Relaxed structures from a DFT study of these cases:
- an O vacancy with added H near the interface of SiO2 on 4H-SiC(11-20)
- an O vacancy near the interface of SiO2 on 4H-SiC(11-20)

They can include metastable forms and reference structures, such as a clean host or a free molecule. Learned potentials proposed many of the starting structures, and made any amorphous part.

A periodic cell (C80H5O56Si106, charge +3), relaxed in HSE06:
247
Lattice="10.6618 0 0 0 10.0772 0 0.455 0.5969 26.1351" pbc="T T T"
C 8.103 2.112 0.538
Si 2.797 0.154 0.633
C 2.822 2.075 0.601
C 6.414 9.518 0.615
Si 8.115 0.209 0.722
Si 4.571 5.187 0.731
C 4.55 7.075 0.671
Si 6.342 7.619 0.671
Si 1.022 2.636 0.783
Si 6.329 2.724 0.777
C 0.934 4.53 0.794
C 6.334 4.593 0.835
Si 9.923 5.351 0.796
C 10.049 7.219 0.752
C 1.078 9.513 0.762
Si 1.174 7.669 0.899
Si 9.019 2.727 2.139
Si 5.445 0.146 2.159
Si 0.123 0.17 2.227
Si 3.697 2.666 2.19
C 7.269 7.106 2.233
Si 9.044 7.77 2.237
C 3.672 9.614 2.206
C 9.012 9.656 2.238
C 5.459 2.033 2.267
C 0.116 2.053 2.274
C 3.683 4.549 2.253
C 9.025 4.617 2.281
Si 1.911 5.16 2.294
Si 7.249 5.223 2.315
Si 3.717 7.711 2.253
C 1.983 7.029 2.385
Si 2.797 0.165 3.746
C 8.13 2.085 3.728
C 6.354 9.613 3.731
Si 8.123 0.193 3.755
C 2.79 2.056 3.751
Si 1.01 2.678 3.794
Si 6.349 2.679 3.779
C 1.014 4.559 3.828
C 6.346 4.569 3.824
Si 4.577 5.198 3.78
Si 9.91 5.212 3.805
C 4.611 7.096 3.785
C 9.914 7.112 3.793
Si 1.033 7.718 3.822
Si 6.377 7.73 3.763
C 1.025 9.607 3.773
Si 0.129 0.166 5.3
Si 5.46 0.164 5.274
C 0.124 2.055 5.334
C 5.458 2.056 5.321
Si 3.682 2.681 5.286
Si 9.014 2.691 5.281
C 3.684 4.57 5.326
C 9.015 4.577 5.338
Si 1.912 5.202 5.331
Si 7.242 5.207 5.327
C 7.252 7.102 5.318
Si 3.696 7.722 5.301
Si 9.021 7.733 5.309
C 3.686 9.61 5.3
C 9.011 9.622 5.305
C 1.921 7.096 5.356
Si 2.794 0.165 6.824
Si 8.123 0.17 6.826
C 2.79 2.058 6.845
C 8.121 2.063 6.841
Si 6.346 2.684 6.837
Si 4.576 5.205 6.841
Si 9.909 5.209 6.846
C 4.583 7.098 6.85
Si 6.355 7.726 6.831
C 6.348 9.613 6.836
Si 1.015 2.685 6.851
C 1.019 4.572 6.877
C 6.348 4.572 6.872
C 9.912 7.104 6.86
Si 1.025 7.726 6.857
C 1.018 9.614 6.856
C 5.452 2.059 8.393
C 10.783 2.062 8.413
Si 3.678 2.684 8.362
Si 9.011 2.688 8.361
C 3.685 4.57 8.397
C 9.017 4.575 8.395
Si 1.913 5.208 8.385
Si 7.246 5.21 8.371
C 1.917 7.101 8.406
C 7.248 7.101 8.388
Si 3.69 7.724 8.36
Si 9.021 7.729 8.37
C 3.681 9.612 8.383
C 9.011 9.616 8.383
Si 5.455 10.242 8.358
Si 10.786 10.246 8.373
C 2.777 2.054 9.924
C 8.113 2.061 9.923
Si 1.008 2.69 9.93
Si 6.34 2.68 9.903
C 1.026 4.575 9.945
C 6.348 4.57 9.934
Si 4.575 5.207 9.905
Si 9.919 5.212 9.892
C 4.586 7.096 9.907
C 9.918 7.102 9.926
Si 1.027 7.729 9.914
Si 6.358 7.729 9.894
C 1.009 9.62 9.935
C 6.343 9.615 9.922
Si 2.784 10.236 9.899
Si 8.12 10.242 9.896
Si 3.667 2.684 11.413
Si 9.007 2.687 11.422
Si 7.269 5.225 11.4
Si 3.693 7.717 11.408
Si 9.05 7.739 11.44
Si 5.436 10.237 11.434
C 5.431 2.057 11.469
C 10.771 2.078 11.522
C 3.692 4.562 11.477
C 9.029 4.577 11.453
Si 1.923 5.215 11.45
C 1.922 7.104 11.467
C 7.277 7.109 11.456
C 3.671 9.603 11.458
C 9.006 9.621 11.453
Si 10.782 10.252 11.456
Si 9.969 5.244 12.916
C 4.642 7.058 12.904
Si 6.362 7.746 12.943
C 2.711 2.003 12.971
C 8.076 2.037 12.984
Si 6.339 2.674 12.957
C 1.07 4.617 13.044
C 6.355 4.553 13.015
Si 4.59 5.207 12.979
C 9.944 7.111 13.014
Si 1.074 7.749 13.003
C 0.993 9.621 13.014
C 6.303 9.636 13.002
Si 2.768 10.192 12.986
Si 8.086 10.206 12.965
Si 0.988 2.722 13.056
Si 7.413 5.348 14.232
Si 3.655 2.669 14.3
Si 8.995 2.737 14.361
Si 3.862 7.692 14.411
C 3.682 4.535 14.541
C 9.044 4.594 14.487
C 2.075 7.228 14.54
Si 9.027 7.695 14.538
C 3.725 9.544 14.504
C 8.965 9.543 14.468
Si 10.687 10.185 14.506
C 10.679 2.021 14.608
C 5.426 2.112 14.56
Si 1.944 5.364 14.562
C 7.232 7.114 14.55
Si 5.463 10.219 14.587
H 8.48 9.903 15.381
O 5.803 2.968 15.712
O 4.763 7.259 15.745
O 0.955 5.035 15.814
O 3.038 9.536 15.788
O 6.219 9.475 15.844
Si 10.027 5.336 15.924
O 9.695 6.921 15.86
O 0.545 9.467 15.868
O 8.434 2.346 16.003
O 0.299 2.416 15.998
H 3.462 2.572 15.99
Si 6.275 7.833 16.034
Si 1.786 8.429 15.988
Si 4.475 3.943 16.088
H 7.497 2.563 16.224
Si 9.774 2.836 17.04
O 9.584 4.436 17.21
O 1.675 7.61 17.348
O 6.949 7.447 17.439
O 4.481 4.657 17.469
O 9.656 2.071 18.382
Si 1.731 7.794 18.968
Si 7.169 8.092 18.96
O 8.601 8.854 18.98
Si 4.594 4.291 19.09
O 5.854 9.014 19.122
O 3.951 2.848 19.247
O 3.295 8.084 19.214
O 0.605 8.892 19.334
O 6.163 4.272 19.379
O 3.796 10.474 19.581
O 1.425 6.451 19.815
O 3.79 5.377 19.908
Si 4.416 9.037 19.869
Si 9.332 2.097 19.998
Si 9.827 9.174 20.027
O 7.786 2.444 20.198
O 7.203 7.037 20.155
Si 3.319 1.746 20.251
O 1.726 1.972 20.256
O 9.704 0.634 20.468
O 10.211 3.201 20.746
Si 6.901 3.684 20.717
Si 2.483 5.719 20.816
Si 1.035 2.968 21.336
O 1.804 4.383 21.374
O 7.75 4.865 21.37
O 9.722 8.376 21.403
O 4.597 8.661 21.416
Si 7.176 6.349 21.632
O 3.743 1.788 21.792
O 5.79 3.248 21.762
O 3.015 6.643 22.023
O 5.648 6.371 22.162
Si 4.41 7.388 22.407
Si 5.006 2.2 22.702
O 1.042 2.307 22.808
O 8.103 7.015 22.757
Si 8.994 8.357 22.849
O 5.92 0.929 23
O 8.007 9.592 23.133
Si 7.209 0.663 23.947
O 8.084 2.029 23.95
O 4.407 7.905 23.922
O 10.144 8.282 23.981
O 4.522 2.896 24.053
O 10.045 3.759 24.058
Si 0.863 3.134 24.192
O 2.224 4.023 24.366
O 7.596 4.556 24.459
Si 8.652 3.303 24.772
Si 3.636 3.666 25.146
Si 3.959 8.353 25.399
Si 10.305 8.979 25.424
O 6.487 10.465 25.397
Si 7.772 5.785 25.53
O 7.453 7.404 25.487
O 3.874 9.988 25.502
O 9.145 10.106 25.539
O 4.321 5.088 25.551
O 0.965 9.954 25.558
O 0.761 2.45 25.657
O 9.38 5.631 25.702
O 2.475 7.742 25.721
H 6.01 2.88 25.75
H 1.914 5.525 26.058

A periodic cell (C80H5O56Si106, charge +1), relaxed in HSE06:
247
Lattice="10.6618 0 0 0 10.0772 0 0.455 0.5969 26.1351" pbc="T T T"
C 8.099 2.115 0.544
Si 2.794 0.153 0.635
C 2.821 2.077 0.598
C 6.41 9.519 0.622
Si 8.111 0.211 0.731
Si 4.567 5.189 0.739
C 4.545 7.076 0.671
Si 6.338 7.62 0.678
Si 1.019 2.635 0.78
Si 6.325 2.726 0.785
C 0.93 4.531 0.797
C 6.331 4.595 0.841
Si 9.918 5.352 0.806
C 10.045 7.221 0.755
C 1.074 9.514 0.764
Si 1.17 7.67 0.904
Si 9.015 2.728 2.149
Si 5.442 0.147 2.169
Si 0.12 0.17 2.234
Si 3.692 2.666 2.195
C 7.265 7.107 2.237
Si 9.041 7.771 2.246
C 3.668 9.615 2.207
C 9.008 9.657 2.244
C 5.455 2.035 2.271
C 0.113 2.054 2.272
C 3.679 4.55 2.256
C 9.021 4.619 2.287
Si 1.907 5.161 2.302
Si 7.245 5.224 2.326
Si 3.713 7.712 2.259
C 1.979 7.03 2.387
C 2.786 2.058 3.75
C 8.126 2.087 3.732
C 6.35 9.615 3.735
Si 2.794 0.166 3.755
Si 8.12 0.194 3.767
Si 1.006 2.678 3.801
Si 6.344 2.68 3.79
C 1.01 4.56 3.832
C 6.342 4.57 3.828
Si 4.572 5.198 3.791
Si 9.905 5.213 3.817
C 4.606 7.098 3.786
C 9.91 7.113 3.796
Si 1.029 7.719 3.832
Si 6.373 7.731 3.774
C 1.021 9.608 3.775
Si 0.125 0.167 5.312
Si 5.456 0.166 5.288
C 0.12 2.057 5.334
C 5.455 2.058 5.323
Si 3.677 2.682 5.295
Si 9.009 2.692 5.296
C 3.68 4.572 5.327
C 9.011 4.579 5.343
Si 1.907 5.202 5.345
Si 7.236 5.207 5.343
C 7.247 7.103 5.321
Si 3.692 7.723 5.312
Si 9.017 7.733 5.322
C 3.682 9.611 5.301
C 9.006 9.624 5.31
C 1.916 7.097 5.359
Si 2.79 0.166 6.837
Si 8.119 0.172 6.842
C 2.786 2.06 6.84
C 8.117 2.065 6.844
Si 6.351 7.727 6.846
C 6.344 9.614 6.839
Si 1.009 2.685 6.864
Si 6.341 2.685 6.854
C 1.014 4.573 6.88
C 6.344 4.574 6.876
Si 4.571 5.205 6.856
Si 9.903 5.209 6.865
C 4.578 7.099 6.85
C 9.907 7.105 6.863
Si 1.021 7.726 6.872
C 1.013 9.615 6.857
C 5.449 2.061 8.395
C 10.778 2.064 8.411
Si 3.671 2.683 8.374
Si 9.005 2.688 8.383
C 3.68 4.572 8.396
C 9.011 4.577 8.4
Si 1.906 5.207 8.404
Si 7.238 5.208 8.395
C 1.911 7.102 8.408
C 7.242 7.102 8.389
Si 3.686 7.724 8.375
Si 9.016 7.729 8.388
C 3.676 9.612 8.383
C 9.006 9.617 8.386
Si 5.451 10.244 8.375
Si 10.782 10.248 8.389
C 2.775 2.057 9.91
C 8.11 2.064 9.929
Si 1.002 2.688 9.947
Si 6.335 2.683 9.926
C 1.017 4.576 9.949
C 6.347 4.574 9.941
Si 4.571 5.205 9.92
Si 9.907 5.209 9.92
C 4.582 7.097 9.906
C 9.912 7.103 9.929
Si 1.022 7.73 9.93
Si 6.355 7.728 9.913
C 1.003 9.621 9.936
C 6.338 9.616 9.924
Si 2.78 10.241 9.914
Si 8.114 10.246 9.915
Si 3.655 2.676 11.43
Si 7.25 5.212 11.449
Si 3.69 7.716 11.423
C 5.431 2.063 11.469
C 10.764 2.081 11.517
Si 8.994 2.687 11.459
C 3.679 4.56 11.461
C 9.021 4.578 11.463
Si 1.912 5.212 11.473
C 1.917 7.104 11.466
C 7.27 7.106 11.455
Si 9.043 7.737 11.459
C 3.667 9.604 11.461
C 8.998 9.622 11.458
Si 5.432 10.248 11.45
Si 10.774 10.258 11.47
C 2.728 2.035 12.928
C 4.638 7.04 12.9
C 8.072 2.044 12.997
Si 6.319 2.669 13.004
C 6.35 4.56 13.021
Si 4.575 5.171 12.979
Si 9.938 5.234 12.964
C 9.942 7.113 13.013
Si 6.364 7.746 12.952
Si 1.065 7.75 13.01
C 0.99 9.623 13.011
C 6.294 9.635 13
Si 2.758 10.228 12.992
Si 8.077 10.223 12.983
Si 1.001 2.72 13.063
C 1.064 4.621 13.057
Si 3.564 2.596 14.435
Si 8.963 2.713 14.447
Si 7.308 5.317 14.4
Si 3.854 7.689 14.398
C 9.013 4.603 14.495
C 2.071 7.221 14.535
C 7.239 7.151 14.528
Si 9.018 7.702 14.536
C 3.717 9.534 14.499
C 8.973 9.554 14.471
Si 10.687 10.216 14.509
C 10.71 2.04 14.593
C 5.368 2.079 14.553
C 3.699 4.518 14.57
Si 1.96 5.351 14.59
Si 5.444 10.24 14.589
H 8.486 9.936 15.376
H 2.921 2.127 15.681
H 6.36 5.091 15.745
O 4.773 7.238 15.727
O 5.648 2.856 15.76
O 0.945 5.068 15.824
O 3.062 9.481 15.806
O 6.191 9.483 15.847
Si 4.936 4.33 15.927
Si 10.005 5.32 15.928
O 9.681 6.921 15.86
O 0.558 9.472 15.858
O 8.457 2.335 15.975
O 0.334 2.445 15.974
Si 6.284 7.851 15.993
Si 1.781 8.42 15.97
Si 9.693 2.802 16.948
O 9.584 4.424 17.215
O 4.525 4.697 17.408
O 6.935 7.461 17.425
O 1.665 7.62 17.35
O 9.707 2.073 18.345
Si 7.166 8.104 18.928
Si 4.597 4.322 18.994
Si 1.717 7.815 18.955
O 8.596 8.869 18.973
O 5.852 9.02 19.132
O 3.96 2.882 19.224
O 3.276 8.113 19.23
O 0.599 8.918 19.339
O 6.148 4.319 19.387
O 3.817 10.5 19.594
O 3.773 5.392 19.839
O 1.409 6.482 19.823
Si 9.345 2.126 19.919
Si 4.414 9.054 19.865
Si 9.817 9.212 20.009
O 7.21 7.059 20.141
Si 3.335 1.788 20.221
O 7.8 2.479 20.153
O 1.738 1.978 20.25
O 9.685 0.667 20.458
O 10.213 3.214 20.725
Si 6.913 3.706 20.682
Si 2.492 5.724 20.771
Si 1.034 2.984 21.306
O 1.812 4.395 21.354
O 7.764 4.884 21.355
O 9.717 8.42 21.399
O 4.593 8.675 21.419
Si 7.186 6.364 21.605
O 3.757 1.844 21.771
O 5.852 3.253 21.78
O 3.034 6.626 21.999
O 5.664 6.388 22.158
Si 4.413 7.39 22.39
Si 5.018 2.228 22.685
O 8.111 7.027 22.743
O 1.04 2.333 22.792
Si 8.99 8.374 22.836
O 5.901 0.937 23.014
O 7.992 9.595 23.149
O 4.393 7.896 23.916
Si 7.192 0.67 23.951
O 8.076 2.03 23.963
O 4.527 2.917 24.044
O 10.135 8.294 23.979
O 10.04 3.764 24.066
Si 0.862 3.143 24.18
O 2.222 4.034 24.368
O 7.594 4.559 24.467
Si 8.648 3.304 24.777
Si 3.636 3.671 25.142
Si 3.954 8.348 25.394
Si 10.299 8.98 25.426
O 6.479 10.469 25.406
Si 7.768 5.787 25.537
O 7.448 7.406 25.492
O 3.866 9.984 25.501
O 9.143 10.109 25.549
O 0.766 2.454 25.645
O 4.318 5.092 25.556
O 0.961 9.954 25.559
O 9.376 5.637 25.708
O 2.468 7.742 25.723
H 6.008 2.887 25.754
H 1.909 5.528 26.062

A periodic cell (C80H5O56Si106, charge +1), relaxed in HSE06:
247
Lattice="10.6618 0 0 0 10.0772 0 0.455 0.5969 26.1351" pbc="T T T"
C 8.102 2.112 0.54
Si 2.797 0.15 0.634
C 2.818 2.074 0.599
C 6.411 9.517 0.614
Si 8.112 0.208 0.728
Si 4.57 5.183 0.734
C 4.547 7.072 0.665
Si 6.34 7.617 0.674
Si 1.016 2.631 0.773
Si 6.327 2.723 0.781
C 0.931 4.527 0.795
C 6.334 4.592 0.837
Si 9.92 5.349 0.803
C 10.047 7.218 0.753
C 1.077 9.511 0.766
Si 1.173 7.666 0.903
Si 9.015 2.725 2.147
Si 5.444 0.143 2.165
Si 0.121 0.166 2.234
Si 3.692 2.662 2.193
C 7.266 7.104 2.234
Si 9.042 7.768 2.244
C 3.67 9.611 2.205
C 9.009 9.654 2.241
C 0.113 2.05 2.267
C 5.456 2.031 2.266
C 3.68 4.546 2.252
C 9.023 4.616 2.284
Si 1.908 5.156 2.3
Si 7.246 5.22 2.323
Si 3.715 7.707 2.256
C 1.98 7.026 2.385
C 2.787 2.053 3.749
C 8.127 2.083 3.729
C 6.351 9.611 3.732
Si 2.795 0.161 3.754
Si 8.121 0.19 3.765
Si 1.006 2.674 3.798
Si 6.344 2.676 3.787
C 1.011 4.555 3.83
C 6.343 4.566 3.824
Si 4.572 5.194 3.788
Si 9.906 5.208 3.816
C 4.607 7.094 3.783
C 9.911 7.11 3.794
Si 1.03 7.714 3.831
Si 6.374 7.727 3.771
C 1.022 9.604 3.774
Si 0.126 0.162 5.312
Si 5.457 0.161 5.286
C 0.121 2.053 5.333
C 5.455 2.053 5.321
Si 3.677 2.677 5.296
Si 9.01 2.688 5.295
C 3.68 4.567 5.325
C 9.012 4.574 5.341
Si 1.907 5.197 5.344
Si 7.237 5.203 5.34
C 7.248 7.099 5.319
Si 3.693 7.718 5.311
Si 9.018 7.728 5.321
C 3.682 9.607 5.3
C 9.007 9.619 5.308
C 1.916 7.092 5.358
Si 2.79 0.161 6.838
Si 8.12 0.167 6.841
C 2.787 2.055 6.843
C 8.118 2.06 6.843
C 4.578 7.094 6.849
Si 6.352 7.722 6.845
C 6.344 9.61 6.837
Si 1.01 2.68 6.865
Si 6.341 2.68 6.852
C 1.014 4.568 6.88
C 6.345 4.569 6.871
Si 4.571 5.199 6.854
Si 9.903 5.204 6.864
C 9.907 7.1 6.862
Si 1.021 7.721 6.872
C 1.013 9.61 6.858
C 5.449 2.055 8.394
C 10.779 2.059 8.414
Si 3.672 2.678 8.379
Si 9.005 2.684 8.382
C 3.679 4.567 8.394
C 9.011 4.572 8.399
Si 1.906 5.201 8.405
Si 7.237 5.203 8.391
C 1.911 7.097 8.408
C 7.242 7.097 8.387
Si 3.686 7.719 8.375
Si 9.016 7.723 8.387
C 3.676 9.607 8.384
C 9.006 9.612 8.386
Si 5.452 10.238 8.374
Si 10.782 10.243 8.39
C 2.774 2.05 9.919
C 8.113 2.058 9.928
Si 6.336 2.681 9.922
C 6.349 4.57 9.932
Si 4.571 5.198 9.917
Si 9.906 5.203 9.922
C 4.581 7.092 9.907
C 9.912 7.097 9.928
Si 1.021 7.723 9.932
Si 6.356 7.72 9.914
C 1.003 9.615 9.938
C 6.339 9.609 9.922
Si 2.78 10.236 9.916
Si 8.116 10.24 9.915
Si 1.003 2.684 9.953
C 1.015 4.571 9.951
Si 3.651 2.672 11.443
Si 3.689 7.711 11.424
Si 5.431 10.238 11.446
C 5.425 2.053 11.464
C 10.774 2.075 11.531
Si 9.001 2.684 11.456
C 3.67 4.554 11.454
C 9.025 4.571 11.463
Si 1.905 5.205 11.479
Si 7.25 5.203 11.451
C 1.915 7.099 11.47
C 7.272 7.098 11.453
Si 9.043 7.728 11.458
C 3.665 9.601 11.465
C 9.001 9.616 11.457
Si 10.778 10.252 11.475
C 4.639 7.032 12.896
C 2.753 2.041 12.977
C 8.066 2.037 12.988
Si 6.321 2.681 12.974
C 6.35 4.559 12.985
Si 4.578 5.16 12.96
Si 9.918 5.228 12.98
C 9.94 7.107 13.013
Si 1.063 7.741 13.015
Si 6.372 7.725 12.955
C 0.992 9.62 13.019
C 6.298 9.62 12.992
Si 2.763 10.228 13.002
Si 8.078 10.212 12.98
Si 1.01 2.719 13.086
C 1.065 4.617 13.073
Si 8.953 2.738 14.418
Si 3.856 7.672 14.396
C 5.398 2.052 14.546
Si 3.59 2.639 14.493
C 8.976 4.606 14.502
Si 7.168 5.274 14.531
C 7.228 7.143 14.536
C 2.073 7.212 14.541
Si 9.002 7.68 14.531
C 3.72 9.519 14.499
C 8.968 9.539 14.471
Si 10.678 10.202 14.513
C 10.675 2.029 14.609
C 3.755 4.53 14.592
Si 1.978 5.339 14.61
Si 5.446 10.207 14.568
H 8.481 9.916 15.377
H 2.942 2.153 15.73
O 4.777 7.22 15.737
O 5.783 2.799 15.78
Si 5.206 4.605 15.822
O 0.936 5.044 15.827
O 3.068 9.481 15.804
Si 9.992 5.311 15.918
O 9.686 6.915 15.856
O 0.561 9.47 15.863
O 6.182 9.486 15.853
O 8.36 2.372 15.963
O 10.916 2.421 16.005
H 6.743 2.635 16.021
Si 6.297 7.848 15.991
Si 1.786 8.418 15.966
Si 9.628 2.818 16.962
O 9.552 4.433 17.221
O 4.746 4.721 17.35
O 1.688 7.617 17.345
O 6.955 7.474 17.425
O 9.569 2.072 18.344
Si 4.677 4.331 18.927
Si 1.749 7.817 18.946
Si 7.199 8.112 18.926
O 8.623 8.89 18.972
O 3.982 2.907 19.13
O 5.888 9.027 19.141
O 3.304 8.136 19.223
O 0.628 8.912 19.336
O 6.202 4.267 19.416
O 3.875 0.448 19.555
O 3.833 5.404 19.758
O 1.455 6.472 19.797
Si 9.349 2.124 19.949
Si 4.443 9.074 19.858
Si 9.851 9.216 20.006
O 7.257 7.06 20.131
Si 3.38 1.821 20.157
O 1.779 1.979 20.208
O 7.816 2.442 20.285
O 9.754 0.673 20.456
O 10.262 3.228 20.677
Si 6.941 3.706 20.746
Si 2.56 5.715 20.717
Si 1.081 2.987 21.266
O 1.887 4.382 21.301
O 7.81 4.899 21.364
O 9.738 8.427 21.396
O 4.605 8.701 21.417
Si 7.225 6.378 21.602
O 3.807 1.893 21.705
O 5.881 3.318 21.866
O 3.087 6.613 21.954
O 5.701 6.416 22.145
Si 4.439 7.403 22.375
Si 5.027 2.24 22.687
O 8.14 7.036 22.747
O 1.064 2.356 22.762
Si 9.012 8.386 22.834
O 5.907 0.941 22.998
O 8.005 9.603 23.138
Si 7.195 0.671 23.942
O 4.391 7.894 23.906
O 8.078 2.03 23.96
O 10.042 3.756 24.049
O 10.155 8.305 23.975
O 4.494 2.873 24.055
Si 0.869 3.148 24.161
O 2.222 4.047 24.363
O 7.599 4.557 24.463
Si 8.653 3.304 24.773
Si 3.629 3.666 25.144
Si 3.955 8.345 25.387
Si 10.305 8.982 25.427
O 6.482 10.463 25.395
O 4.326 5.082 25.55
Si 7.773 5.785 25.534
O 7.452 7.404 25.488
O 3.868 9.98 25.499
O 9.147 10.108 25.546
O 0.773 2.455 25.628
O 0.966 9.955 25.56
H 6.01 2.884 25.749
O 9.381 5.631 25.704
O 2.47 7.74 25.719
H 1.909 5.525 26.06

A periodic cell (C80H5O56Si106, net moment 1 μB), relaxed in HSE06:
247
Lattice="10.6618 0 0 0 10.0772 0 0.455 0.5969 26.1351" pbc="T T T"
C 8.105 2.11 0.534
Si 2.801 0.152 0.634
C 2.827 2.074 0.59
C 6.414 9.516 0.607
Si 8.117 0.205 0.721
Si 4.575 5.186 0.736
C 4.554 7.073 0.664
C 10.055 7.214 0.741
Si 6.347 7.616 0.67
Si 1.023 2.627 0.766
Si 6.332 2.72 0.777
C 0.936 4.523 0.79
C 6.338 4.59 0.832
Si 9.925 5.345 0.799
C 1.082 9.507 0.757
Si 1.181 7.662 0.893
Si 9.022 2.718 2.143
Si 5.45 0.137 2.162
Si 0.127 0.159 2.228
Si 3.699 2.657 2.19
C 7.275 7.098 2.226
Si 9.051 7.761 2.237
C 3.676 9.607 2.202
C 9.015 9.647 2.233
C 0.121 2.043 2.259
C 5.463 2.025 2.259
C 3.687 4.541 2.25
C 9.03 4.609 2.278
Si 1.914 5.149 2.297
Si 7.253 5.214 2.319
Si 3.722 7.703 2.255
C 1.987 7.02 2.376
C 2.795 2.044 3.742
C 8.136 2.073 3.721
C 6.359 9.601 3.723
Si 2.803 0.152 3.752
Si 8.129 0.179 3.761
Si 1.014 2.663 3.795
Si 6.353 2.666 3.782
C 1.019 4.545 3.824
C 6.351 4.557 3.818
Si 4.581 5.184 3.789
Si 9.914 5.198 3.812
C 4.616 7.084 3.778
C 9.92 7.099 3.784
Si 1.039 7.704 3.827
Si 6.383 7.717 3.768
C 1.03 9.594 3.766
Si 0.136 0.148 5.309
Si 5.466 0.147 5.282
C 0.131 2.038 5.325
C 5.465 2.039 5.309
Si 3.687 2.663 5.295
Si 9.02 2.673 5.292
C 3.69 4.553 5.321
C 9.022 4.56 5.334
Si 1.917 5.183 5.343
Si 7.246 5.188 5.337
C 1.926 7.078 5.349
C 7.258 7.084 5.309
Si 3.703 7.704 5.311
Si 9.028 7.714 5.317
C 3.691 9.593 5.294
C 9.017 9.605 5.299
C 2.798 2.038 6.837
C 8.129 2.042 6.833
Si 6.352 2.662 6.844
C 4.589 7.076 6.843
Si 6.363 7.703 6.842
C 1.024 9.592 6.849
C 6.355 9.591 6.824
Si 2.801 10.221 6.838
Si 8.131 10.226 6.837
Si 1.021 2.662 6.864
C 1.026 4.551 6.875
C 6.356 4.551 6.863
Si 4.582 5.181 6.857
Si 9.914 5.185 6.864
C 9.918 7.082 6.852
Si 1.033 7.703 6.871
C 5.462 2.033 8.372
C 10.793 2.037 8.405
Si 3.684 2.656 8.381
Si 9.019 2.661 8.38
C 3.691 4.545 8.393
C 9.023 4.55 8.392
Si 1.917 5.179 8.409
Si 7.248 5.18 8.392
C 1.923 7.075 8.401
C 7.254 7.074 8.376
Si 3.698 7.697 8.376
Si 9.028 7.7 8.385
C 3.688 9.586 8.377
C 9.019 9.589 8.374
Si 5.465 10.216 8.367
Si 10.795 10.221 8.388
C 2.789 2.027 9.916
C 8.128 2.032 9.915
Si 6.349 2.655 9.905
C 1.028 4.546 9.947
C 6.36 4.543 9.923
Si 4.583 5.171 9.93
Si 9.917 5.176 9.924
C 4.591 7.067 9.9
C 9.925 7.07 9.918
Si 1.033 7.698 9.933
Si 6.369 7.691 9.911
C 1.017 9.589 9.928
C 6.352 9.58 9.903
Si 2.794 10.213 9.919
Si 8.128 10.213 9.909
Si 1.018 2.658 9.953
C 5.446 2.025 11.419
C 7.286 7.057 11.436
Si 3.701 7.683 11.428
C 9.017 9.583 11.442
Si 5.448 10.209 11.436
C 10.793 2.046 11.52
Si 3.669 2.643 11.455
Si 9.018 2.651 11.454
C 3.683 4.526 11.463
C 9.035 4.538 11.457
Si 1.918 5.175 11.488
Si 7.258 5.166 11.458
C 1.926 7.071 11.465
Si 9.053 7.695 11.454
C 3.677 9.576 11.46
Si 10.791 10.224 11.47
C 4.647 6.994 12.889
Si 6.386 7.672 12.945
C 2.773 2.028 12.993
C 8.086 1.998 12.971
Si 6.339 2.642 12.952
C 6.359 4.522 12.982
Si 4.587 5.118 12.997
Si 9.921 5.19 12.986
C 9.947 7.072 13.005
Si 1.071 7.71 13.016
C 1.004 9.591 13.007
C 6.323 9.551 12.953
Si 2.776 10.216 13.006
Si 8.087 10.174 12.967
Si 1.032 2.691 13.087
C 1.071 4.589 13.071
C 5.363 1.903 14.318
Si 8.949 2.695 14.428
Si 3.858 7.642 14.383
Si 3.672 2.612 14.537
C 8.975 4.568 14.499
C 7.232 7.096 14.527
C 2.075 7.176 14.541
Si 9.001 7.639 14.524
C 3.721 9.479 14.482
C 8.978 9.501 14.457
Si 5.457 10.164 14.51
Si 10.685 10.175 14.498
C 10.688 2 14.591
C 3.767 4.51 14.635
Si 7.136 5.212 14.572
Si 1.996 5.298 14.618
H 8.485 9.888 15.355
H 2.982 2.092 15.733
O 4.783 7.235 15.715
O 0.939 5.019 15.826
O 0.57 9.446 15.849
O 3.079 9.445 15.794
O 6.204 9.471 15.807
Si 9.993 5.273 15.909
O 9.688 6.88 15.85
O 8.401 2.318 15.968
O 0.294 2.392 15.98
Si 5.172 4.573 15.999
Si 6.3 7.838 15.962
Si 1.793 8.392 15.958
H 6.468 2.721 16.362
O 5.582 3.06 16.544
Si 9.663 2.778 16.937
O 9.571 4.393 17.218
O 4.542 5.123 17.413
O 6.949 7.493 17.413
O 1.663 7.625 17.361
O 9.674 2.043 18.335
Si 4.585 4.508 18.91
Si 7.158 8.155 18.897
Si 1.695 7.892 18.951
O 8.57 8.954 18.961
O 3.878 3.077 19.112
O 5.84 9.055 19.11
O 3.224 8.291 19.237
O 0.56 8.986 19.311
O 6.117 4.383 19.391
O 3.948 0.586 19.572
Si 9.336 2.164 19.909
O 3.801 5.519 19.882
O 1.412 6.577 19.853
Si 4.415 9.168 19.852
Si 9.79 9.273 19.999
Si 3.371 1.946 20.132
O 7.796 2.545 20.123
O 7.227 7.13 20.127
O 1.762 2.036 20.209
O 9.662 0.717 20.494
O 10.225 3.255 20.688
Si 6.913 3.776 20.655
Si 2.496 5.803 20.782
Si 1.05 3.035 21.266
O 1.81 4.458 21.334
O 7.786 4.951 21.31
O 9.702 8.458 21.381
O 4.576 8.754 21.407
Si 7.191 6.419 21.576
O 3.788 2.025 21.692
O 5.938 3.322 21.83
O 3.023 6.696 22.03
O 5.666 6.457 22.124
Si 4.416 7.457 22.368
Si 5.037 2.296 22.657
O 8.111 7.054 22.737
O 1.053 2.374 22.753
Si 8.986 8.402 22.82
O 5.876 0.97 22.992
O 7.975 9.613 23.139
Si 7.166 0.687 23.93
O 4.424 7.939 23.906
O 8.067 2.033 23.956
O 4.53 2.931 24.038
O 10.136 8.315 23.959
O 10.041 3.759 24.056
Si 0.87 3.152 24.157
O 2.225 4.047 24.362
O 7.6 4.56 24.458
Si 8.649 3.303 24.768
Si 3.638 3.677 25.136
Si 3.968 8.354 25.386
Si 10.308 8.98 25.414
O 6.476 10.469 25.392
Si 7.775 5.785 25.529
O 7.456 7.403 25.484
O 0.973 9.949 25.55
O 3.874 9.988 25.5
O 9.156 10.109 25.542
O 0.78 2.451 25.621
O 4.32 5.097 25.553
H 6.015 2.887 25.744
O 9.383 5.632 25.701
O 2.483 7.742 25.71
H 1.915 5.523 26.056
